Relaxed structures: Mg2C3

In Mg2C3, one C atom in 24 (5-fold site) was replaced by O, P or Ge. All runs used one cell of 40 atoms, in which the atoms and the lattice relaxed.

P substituting for C (5-fold site) in Mg2C3 (C2/m), 1 in 24, relaxed in r2SCAN:
40
Lattice="3.5521 -4.7366 4.8963 -3.5521 -4.7366 -4.8963 6.0594 0 -5.0002" pbc="T T T"
P 3.175 -4.737 -8.844
Mg 0.56 -4.737 -8.288
Mg -1.763 -4.737 -6.338
Mg 3.145 -4.737 -6.315
C 3.103 -7.145 -6.104
C 0.631 -4.737 -6.082
C 3.103 -2.328 -6.104
C 6.032 -4.737 -5.034
C 3.692 -7.098 -4.913
C 1.304 -4.737 -4.945
C 3.692 -2.375 -4.913
C 1.935 -4.737 -3.776
C 6.621 -4.737 -3.844
C 4.252 -7.055 -3.716
C 4.252 -2.418 -3.716
Mg 6.576 -6.965 -3.452
Mg -0.395 -4.737 -3.489
Mg 6.576 -2.508 -3.452
Mg 1.833 -7.135 -3.423
Mg 4.209 -4.737 -3.386
Mg 1.833 -2.338 -3.423
Mg -0.534 -7.074 -1.561
Mg -0.534 -2.399 -1.561
Mg 4.287 -7.104 -1.474
Mg 1.866 -4.737 -1.534
Mg 6.711 -4.737 -1.507
Mg 4.287 -2.369 -1.474
C 1.743 -7.094 -1.191
C -0.588 -4.737 -1.233
C 4.167 -4.737 -1.16
C 1.743 -2.379 -1.191
C 8.974 -4.737 -0.322
C 2.408 -7.077 -0.043
C 4.852 -4.737 -0.021
C 2.408 -2.396 -0.043
C 3.095 -7.096 1.087
C 5.47 -4.737 1.145
C 3.095 -2.378 1.087
Mg 2.946 -4.737 1.274
C 2.934 -4.737 3.378

Ge substituting for C (5-fold site) in Mg2C3 (C2/m), 1 in 24, relaxed in r2SCAN:
40
Lattice="3.6196 -4.7539 4.8948 -3.6196 -4.7539 -4.8948 6.1232 0 -4.9579" pbc="T T T"
Ge 3.243 -4.754 -8.723
Mg 0.572 -4.754 -8.255
Mg -1.711 -4.754 -6.309
Mg 3.172 -4.754 -6.197
C 3.074 -7.193 -6.05
C 0.586 -4.754 -6.038
C 3.074 -2.315 -6.05
C 6.074 -4.754 -4.995
C 3.704 -7.15 -4.879
C 1.297 -4.754 -4.927
C 3.704 -2.358 -4.879
C 1.971 -4.754 -3.779
C 6.673 -4.754 -3.81
C 4.277 -7.095 -3.685
C 4.277 -2.413 -3.685
Mg -0.378 -4.754 -3.476
Mg 1.851 -7.168 -3.412
Mg 6.605 -6.974 -3.409
Mg 4.235 -4.754 -3.351
Mg 6.605 -2.534 -3.409
Mg 1.851 -2.34 -3.412
Mg -0.554 -7.109 -1.559
Mg -0.554 -2.399 -1.559
Mg 1.89 -4.754 -1.53
Mg 6.671 -4.754 -1.527
Mg 4.331 -7.136 -1.43
Mg 4.331 -2.371 -1.43
C 1.767 -7.089 -1.175
C -0.619 -4.754 -1.227
C 1.767 -2.419 -1.175
C 4.242 -4.754 -1.122
C 9.451 -4.754 -0.441
C 2.454 -7.074 -0.036
C 4.92 -4.754 0.025
C 2.454 -2.433 -0.036
C 3.181 -7.091 1.07
C 3.181 -2.417 1.07
Mg 2.951 -4.754 1.247
C 5.558 -4.754 1.182
C 2.791 -4.754 3.369

Ge substituting for C (5-fold site) in Mg2C3 (C2/m), 1 in 24, relaxed in PBEsol:
40
Lattice="3.6516 -4.729 4.8817 -3.6516 -4.729 -4.8817 6.1321 0 -4.9113" pbc="T T T"
Ge 3.251 -4.729 -8.662
Mg 0.552 -4.729 -8.224
Mg -1.736 -4.729 -6.287
Mg 3.173 -4.729 -6.139
C 3.04 -7.155 -6.004
C 0.551 -4.729 -6.004
C 3.04 -2.303 -6.004
C 1.289 -4.729 -4.906
C 6.085 -4.729 -4.95
C 3.701 -7.114 -4.845
C 3.701 -2.344 -4.845
C 1.987 -4.729 -3.765
C 6.714 -4.729 -3.775
C 4.301 -7.06 -3.658
C 4.301 -2.398 -3.658
Mg -0.379 -4.729 -3.46
Mg 1.845 -7.128 -3.396
Mg 6.614 -6.933 -3.376
Mg 6.614 -2.525 -3.376
Mg 1.845 -2.33 -3.396
Mg 4.243 -4.729 -3.323
Mg -0.559 -7.078 -1.546
Mg 1.902 -4.729 -1.511
Mg 6.691 -4.729 -1.491
Mg -0.559 -2.38 -1.546
Mg 4.351 -7.103 -1.402
Mg 4.351 -2.355 -1.402
C 1.748 -7.051 -1.154
C -0.647 -4.729 -1.22
C 1.748 -2.407 -1.154
C 4.235 -4.729 -1.097
C 9.492 -4.729 -0.388
C 2.461 -7.041 -0.026
C 4.935 -4.729 0.041
C 2.461 -2.417 -0.026
C 3.218 -7.062 1.068
C 3.218 -2.396 1.068
C 5.599 -4.729 1.189
Mg 2.958 -4.729 1.252
C 2.791 -4.729 3.379
